Relaxed surfaces of BeSb2O6 (P42/mnm)

Miller indices refer to the conventional cell with roughly a = 4.5 Å, c = 8.9 Å. A slab's termination, or an adsorbate's site, needn't be the most stable one. Unless it was free, the lattice is the bulk crystal's, which may come from another functional.

A (103) slab (10 Be, 60 O and 20 Sb atoms), relaxed in r2SCAN:
90
Lattice="4.5503 0 0 0 16.3036 0 0 0 25.8778" pbc="T T F"
O 2.968 3.361 6.547
O 3.858 11.513 6.547
O 2.631 6.083 6.932
O 4.194 14.235 6.932
O 3.009 0.363 7.113
O 3.817 8.515 7.113
Be 2.417 4.631 7.301
Be 4.408 12.783 7.301
Sb 2.396 2.06 7.769
Sb 4.429 10.212 7.769
O 0.649 1.288 7.899
O 1.626 9.44 7.899
Sb 2.32 7.598 7.983
Sb 4.506 15.749 7.983
O 1.604 3.865 8.516
O 0.672 12.017 8.516
O 0.773 6.747 8.734
O 1.502 14.899 8.734
O 3.034 2.105 9.663
O 3.704 4.911 9.665
O 3.792 10.257 9.663
O 3.122 13.063 9.665
O 3.083 7.732 9.794
O 3.742 15.884 9.794
Sb 2.258 3.862 10.385
Sb 0.017 12.013 10.385
Sb 4.523 6.448 10.457
Sb 2.302 14.6 10.457
Be 3.162 0.857 10.632
Be 3.663 9.009 10.632
O 0.849 2.738 11.051
O 1.426 10.889 11.051
O 1.727 0.064 11.182
O 1.464 5.459 11.235
O 0.548 8.216 11.182
O 0.811 13.611 11.235
O 3.666 1.13 12.164
O 3.092 3.855 12.204
O 3.159 9.282 12.164
O 3.733 12.007 12.204
O 3.623 6.454 12.271
O 3.203 14.606 12.271
Sb 0.061 2.752 12.79
Sb 2.214 10.903 12.79
Be 2.275 5.406 12.939
Be 0 13.557 12.939
Sb 4.489 8.06 13.087
Sb 2.336 16.211 13.087
O 0.928 4.357 13.607
O 1.348 12.508 13.607
O 1.391 1.529 13.713
O 1.458 6.956 13.674
O 0.884 9.681 13.713
O 0.817 15.108 13.674
O 3.086 5.352 14.643
O 3.739 13.504 14.643
O 4.002 2.595 14.696
O 2.823 10.747 14.696
O 3.702 8.073 14.826
O 3.124 16.225 14.826
Be 0.887 1.803 15.245
Be 1.388 9.954 15.245
Sb 0.027 4.363 15.42
Sb 2.248 12.514 15.42
Sb 2.292 6.95 15.493
Sb 4.533 15.101 15.493
O 1.467 3.079 16.083
O 0.808 11.231 16.083
O 0.759 0.554 16.214
O 0.846 5.9 16.212
O 1.516 8.706 16.214
O 1.429 14.052 16.212
O 3.778 4.064 17.144
O 3.048 12.216 17.144
O 2.947 6.946 17.361
O 3.879 15.098 17.361
Sb 2.231 3.213 17.895
Sb 0.045 11.365 17.895
O 2.924 1.371 17.979
O 3.901 9.523 17.979
Sb 0.121 0.599 18.108
Sb 2.154 8.751 18.108
Be 2.133 6.18 18.577
Be 0.142 14.332 18.577
O 0.734 2.296 18.765
O 1.541 10.448 18.765
O 1.919 4.728 18.946
O 0.356 12.88 18.946
O 1.583 7.45 19.331
O 0.693 15.602 19.331

A (100) slab (6 Be, 36 O and 12 Sb atoms), relaxed in r2SCAN with the first 20 atoms held:
54
Lattice="4.5503 0 0 0 8.9139 0 0 0 27.4995" pbc="T T F"
O 3.628 4.457 11.259
O 1.353 0 11.69
O 1.409 3.034 11.746
O 1.409 5.88 11.746
Sb 2.275 1.498 12.612
Be 2.275 4.457 12.612
Sb 2.275 7.416 12.612
O 3.197 0 13.534
O 3.141 3.034 13.478
O 3.141 5.88 13.478
O 0.866 1.423 14.021
O 0.922 4.457 13.965
O 0.866 7.491 14.021
Be 0 0 14.887
Sb 0 2.959 14.887
Sb 0 5.955 14.887
O 3.684 1.423 15.754
O 3.628 4.457 15.809
O 3.684 7.491 15.754
O 1.353 0 16.241
O 1.402 0 6.968
O 1.368 3.015 7.136
O 1.368 5.899 7.136
Be 1.346 4.457 7.782
Sb 2.132 1.528 8.025
Sb 2.132 7.386 8.025
O 3.281 0 8.624
O 3.306 2.854 8.832
O 3.306 6.06 8.832
O 0.878 4.457 9.373
O 0.943 1.36 9.572
O 0.943 7.554 9.572
Sb 4.516 2.928 10.334
Sb 4.516 5.986 10.334
Be 0.303 0 10.43
O 3.685 1.404 11.232
O 3.685 7.51 11.232
O 1.41 3.053 16.268
O 1.41 5.861 16.268
Be 2.578 4.457 17.069
Sb 2.241 1.529 17.166
Sb 2.241 7.385 17.166
O 3.218 3.097 17.928
O 3.218 5.817 17.928
O 3.153 0 18.127
O 1.031 1.603 18.667
O 1.031 7.311 18.667
O 1.006 4.457 18.875
Sb 4.408 2.929 19.475
Sb 4.408 5.985 19.475
Be 3.621 0 19.718
O 3.643 1.442 20.363
O 3.643 7.472 20.363
O 3.677 4.457 20.531

A (110) slab (8 Be, 48 O and 16 Sb atoms), relaxed in r2SCAN with the first 30 atoms held:
72
Lattice="6.4351 0 0 0 8.9139 0 0 0 26.5401" pbc="T T F"
Be 0 0 11.661
O 1.225 1.423 11.661
O 5.21 1.423 11.661
Sb 3.218 1.498 11.661
Sb 0 2.959 11.661
O 1.304 4.457 11.661
Be 3.218 4.457 11.661
O 5.131 4.457 11.661
Sb 0 5.955 11.661
Sb 3.218 7.416 11.661
O 1.225 7.491 11.661
O 5.21 7.491 11.661
O 3.218 3.034 12.886
O 3.218 5.88 12.886
O 3.218 0 12.965
O 0 0 13.575
O 0 3.034 13.654
O 0 5.88 13.654
Be 3.218 0 14.879
O 1.993 1.423 14.879
O 4.443 1.423 14.879
Sb 0 1.498 14.879
Sb 3.218 2.959 14.879
Be 0 4.457 14.879
O 1.914 4.457 14.879
O 4.521 4.457 14.879
Sb 3.218 5.955 14.879
Sb 0 7.416 14.879
O 1.993 7.491 14.879
O 4.443 7.491 14.879
O 0 0 7.094
O 0 2.989 7.098
O 0 5.925 7.098
Be 0 4.457 7.542
O 1.97 4.457 8.143
O 4.465 4.457 8.143
O 2.041 1.405 8.315
O 4.394 1.405 8.315
Sb 0 1.524 8.319
Sb 0 7.39 8.319
O 2.041 7.508 8.315
O 4.394 7.508 8.315
Sb 3.218 2.936 8.494
Sb 3.218 5.978 8.494
Be 3.218 0 8.676
O 0 0 9.672
O 0 2.908 9.718
O 0 6.006 9.718
O 3.218 0 10.332
O 3.218 3.057 10.424
O 3.218 5.857 10.424
O 0 3.057 16.116
O 0 5.857 16.116
O 0 0 16.208
O 3.218 2.908 16.822
O 3.218 6.006 16.822
O 3.218 0 16.868
Be 0 0 17.865
Sb 0 2.936 18.046
Sb 0 5.978 18.046
O 1.176 1.405 18.225
O 5.259 1.405 18.225
Sb 3.218 1.524 18.221
Sb 3.218 7.39 18.221
O 1.176 7.508 18.225
O 5.259 7.508 18.225
O 1.248 4.457 18.397
O 5.187 4.457 18.397
Be 3.218 4.457 18.998
O 3.218 0 19.446
O 3.218 2.989 19.442
O 3.218 5.925 19.442

A (210) slab (10 Be, 60 O and 20 Sb atoms), relaxed in r2SCAN with the first 36 atoms held:
90
Lattice="8.9139 0 0 0 10.1748 0 0 0 25.0864" pbc="T T F"
Sb 1.498 1.017 10.605
Be 4.457 1.017 10.605
Sb 7.416 1.017 10.605
O 4.457 2.833 11.21
O 1.423 2.908 11.235
O 7.491 2.908 11.235
O 0 7.535 11.403
O 3.034 7.51 11.478
O 5.88 7.51 11.478
Be 0 4.07 11.622
Sb 2.959 4.07 11.622
Sb 5.955 4.07 11.622
O 0 0.605 11.842
O 3.034 0.63 11.767
O 5.88 0.63 11.767
O 1.423 5.232 12.01
O 7.491 5.232 12.01
O 4.457 5.307 12.034
Sb 1.498 7.122 12.64
Be 4.457 7.122 12.64
Sb 7.416 7.122 12.64
O 4.457 8.938 13.245
O 1.423 9.013 13.27
O 7.491 9.013 13.27
O 0 3.465 13.438
O 3.034 3.44 13.512
O 5.88 3.44 13.512
Be 0 0 13.657
Sb 2.959 0 13.657
Sb 5.955 0 13.657
O 3.034 6.735 13.802
O 5.88 6.735 13.802
O 0 6.71 13.877
O 1.423 1.162 14.045
O 7.491 1.162 14.045
O 4.457 1.237 14.069
O 4.457 0.716 7.046
O 1.45 0.684 7.118
O 7.463 0.684 7.118
O 3.06 5.497 7.19
O 5.854 5.497 7.19
Be 4.457 4.881 7.34
O 0 5.439 7.285
O 4.457 3.184 7.409
Sb 2.896 1.834 7.567
Sb 6.018 1.834 7.567
Be 0 1.007 7.663
O 1.546 3.178 7.743
O 7.368 3.178 7.743
Sb 1.625 5.038 8.33
Sb 7.289 5.038 8.33
O 4.457 7.204 8.827
O 1.466 6.979 9.115
O 7.448 6.979 9.115
O 0 1.344 9.319
O 3.075 1.457 9.469
O 5.839 1.457 9.469
Sb 2.935 8.141 9.637
Sb 5.979 8.141 9.637
O 2.906 4.705 9.785
O 6.008 4.705 9.785
O 0 5.04 9.779
O 1.54 9.399 9.842
O 7.374 9.399 9.842
Be 0 6.724 9.876
O 4.457 9.431 9.96
Sb 1.575 2.986 14.727
Sb 7.339 2.986 14.727
Be 0 5.565 14.986
Be 4.457 2.381 15.333
O 1.443 5.008 15.352
O 7.471 5.008 15.352
O 2.904 9.506 15.482
O 6.01 9.506 15.482
O 0 9.544 15.582
O 4.457 5.002 15.717
Sb 2.936 6.244 15.685
Sb 5.978 6.244 15.685
O 3.015 2.576 15.924
O 5.899 2.576 15.924
O 0 2.726 15.895
O 4.457 7.389 16.442
O 1.548 7.232 16.532
O 7.366 7.232 16.532
Sb 1.563 9.175 16.844
Sb 7.351 9.175 16.844
Be 4.457 8.841 17.453
O 3.044 9.189 18.027
O 5.87 9.189 18.027
O 0 9.251 18.07
